Relaxed structures: Cs2PdH2

In Cs2PdH2, every Cs atom was replaced by K or Rb. Each began in the structure of Cs2PdH2, and the atoms and the lattice relaxed within its symmetry.

Cs2PdH2 (I4/mmm), relaxed in PBEsol (Quantum ESPRESSO):
{"group": "I4/mmm", "cell": {"a": 4.391, "c": 13.123}, "sites": [["Cs", "4e", 0, 0, 0.362], ["H", "4e", 0, 0, 0.1284], ["Pd", "2a", 0, 0, 0]]}

Cs2PdH2 (I4/mmm), relaxed in optB86b-vdW (VASP):
{"group": "I4/mmm", "cell": {"a": 4.427, "c": 13.221}, "sites": [["Cs", "4e", 0, 0, 0.3607], ["H", "4e", 0, 0, 0.1287], ["Pd", "2a", 0, 0, 0]]}

Cs2PdH2 (I4/mmm), relaxed in MS2 (GPAW):
{"group": "I4/mmm", "cell": {"a": 4.491, "c": 13.405}, "sites": [["Cs", "4e", 0, 0, 0.3624], ["H", "4e", 0, 0, 0.1269], ["Pd", "2a", 0, 0, 0]]}

Cs2PdH2 (I4/mmm), relaxed in TM (VASP):
{"group": "I4/mmm", "cell": {"a": 4.387, "c": 13.207}, "sites": [["Cs", "4e", 0, 0, 0.3603], ["H", "4e", 0, 0, 0.1285], ["Pd", "2a", 0, 0, 0]]}

Cs2PdH2 (I4/mmm), relaxed in sX-LDA (VASP):
{"group": "I4/mmm", "cell": {"a": 4.364, "c": 12.939}, "sites": [["Cs", "4e", 0, 0, 0.3605], ["H", "4e", 0, 0, 0.1287], ["Pd", "2a", 0, 0, 0]]}

Cs2PdH2 (I4/mmm), relaxed in LDA (SIESTA):
{"group": "I4/mmm", "cell": {"a": 4.286, "c": 12.808}, "sites": [["Cs", "4e", 0, 0, 0.3603], ["H", "4e", 0, 0, 0.1308], ["Pd", "2a", 0, 0, 0]]}

K2PdH2 (I4/mmm), relaxed in PBEsol (Quantum ESPRESSO):
{"group": "I4/mmm", "cell": {"a": 4.037, "c": 12.183}, "sites": [["H", "4e", 0, 0, 0.1385], ["K", "4e", 0, 0, 0.3642], ["Pd", "2a", 0, 0, 0]]}

K2PdH2 (I4/mmm), relaxed in optB86b-vdW (VASP):
{"group": "I4/mmm", "cell": {"a": 4.068, "c": 12.235}, "sites": [["H", "4e", 0, 0, 0.1394], ["K", "4e", 0, 0, 0.3637], ["Pd", "2a", 0, 0, 0]]}

K2PdH2 (I4/mmm), relaxed in MS2 (GPAW):
{"group": "I4/mmm", "cell": {"a": 4.091, "c": 12.346}, "sites": [["H", "4e", 0, 0, 0.138], ["K", "4e", 0, 0, 0.364], ["Pd", "2a", 0, 0, 0]]}

K2PdH2 (I4/mmm), relaxed in TM (VASP):
{"group": "I4/mmm", "cell": {"a": 4.024, "c": 12.289}, "sites": [["H", "4e", 0, 0, 0.1388], ["K", "4e", 0, 0, 0.3641], ["Pd", "2a", 0, 0, 0]]}

K2PdH2 (I4/mmm), relaxed in sX-LDA (VASP):
{"group": "I4/mmm", "cell": {"a": 3.992, "c": 12.054}, "sites": [["H", "4e", 0, 0, 0.1386], ["K", "4e", 0, 0, 0.364], ["Pd", "2a", 0, 0, 0]]}

K2PdH2 (I4/mmm), relaxed in LDA (SIESTA):
{"group": "I4/mmm", "cell": {"a": 3.947, "c": 11.962}, "sites": [["H", "4e", 0, 0, 0.1404], ["K", "4e", 0, 0, 0.3644], ["Pd", "2a", 0, 0, 0]]}

Rb2PdH2 (I4/mmm), relaxed in optB86b-vdW (VASP):
{"group": "I4/mmm", "cell": {"a": 4.257, "c": 12.686}, "sites": [["H", "4e", 0, 0, 0.1344], ["Pd", "2a", 0, 0, 0], ["Rb", "4e", 0, 0, 0.3632]]}

Rb2PdH2 (I4/mmm), relaxed in MS2 (GPAW):
{"group": "I4/mmm", "cell": {"a": 4.308, "c": 12.846}, "sites": [["H", "4e", 0, 0, 0.1327], ["Pd", "2a", 0, 0, 0], ["Rb", "4e", 0, 0, 0.3642]]}

Rb2PdH2 (I4/mmm), relaxed in TM (VASP):
{"group": "I4/mmm", "cell": {"a": 4.225, "c": 12.671}, "sites": [["H", "4e", 0, 0, 0.1346], ["Pd", "2a", 0, 0, 0], ["Rb", "4e", 0, 0, 0.3636]]}

Rb2PdH2 (I4/mmm), relaxed in sX-LDA (VASP):
{"group": "I4/mmm", "cell": {"a": 4.187, "c": 12.472}, "sites": [["H", "4e", 0, 0, 0.134], ["Pd", "2a", 0, 0, 0], ["Rb", "4e", 0, 0, 0.3638]]}

Rb2PdH2 (I4/mmm), held on the lattice of Cs2PdH2, relaxed in HSE06 (VASP):
{"group": "I4/mmm", "cell": {"a": 4.543, "c": 13.483}, "sites": [["H", "4e", 0, 0, 0.1265], ["Pd", "2a", 0, 0, 0], ["Rb", "4e", 0, 0, 0.3677]]}

Rb2PdH2 (I4/mmm), held on the lattice of Cs2PdH2, relaxed in PBEsol (Quantum ESPRESSO):
{"group": "I4/mmm", "cell": {"a": 4.391, "c": 13.123}, "sites": [["H", "4e", 0, 0, 0.129], ["Pd", "2a", 0, 0, 0], ["Rb", "4e", 0, 0, 0.3678]]}

Rb2PdH2 (I4/mmm), held on the lattice of Cs2PdH2, relaxed in r2SCAN (VASP):
{"group": "I4/mmm", "cell": {"a": 4.502, "c": 13.365}, "sites": [["H", "4e", 0, 0, 0.1271], ["Pd", "2a", 0, 0, 0], ["Rb", "4e", 0, 0, 0.3688]]}

Rb2PdH2 (I4/mmm), held on the lattice of Cs2PdH2, relaxed in optB86b-vdW (VASP):
{"group": "I4/mmm", "cell": {"a": 4.426, "c": 13.221}, "sites": [["H", "4e", 0, 0, 0.1297], ["Pd", "2a", 0, 0, 0], ["Rb", "4e", 0, 0, 0.3667]]}

Rb2PdH2 (I4/mmm), held on the lattice of Cs2PdH2, relaxed in MS2 (GPAW):
{"group": "I4/mmm", "cell": {"a": 4.491, "c": 13.406}, "sites": [["H", "4e", 0, 0, 0.1277], ["Pd", "2a", 0, 0, 0], ["Rb", "4e", 0, 0, 0.3682]]}

Rb2PdH2 (I4/mmm), held on the lattice of Cs2PdH2, relaxed in TM (VASP):
{"group": "I4/mmm", "cell": {"a": 4.387, "c": 13.201}, "sites": [["H", "4e", 0, 0, 0.1298], ["Pd", "2a", 0, 0, 0], ["Rb", "4e", 0, 0, 0.3675]]}

Rb2PdH2 (I4/mmm), held on the lattice of Cs2PdH2, relaxed in sX-LDA (VASP):
{"group": "I4/mmm", "cell": {"a": 4.363, "c": 12.938}, "sites": [["H", "4e", 0, 0, 0.1297], ["Pd", "2a", 0, 0, 0], ["Rb", "4e", 0, 0, 0.3668]]}

Rb2PdH2 (I4/mmm), held on the lattice of Cs2PdH2, relaxed in LDA (SIESTA):
{"group": "I4/mmm", "cell": {"a": 4.286, "c": 12.808}, "sites": [["H", "4e", 0, 0, 0.1317], ["Pd", "2a", 0, 0, 0], ["Rb", "4e", 0, 0, 0.3671]]}
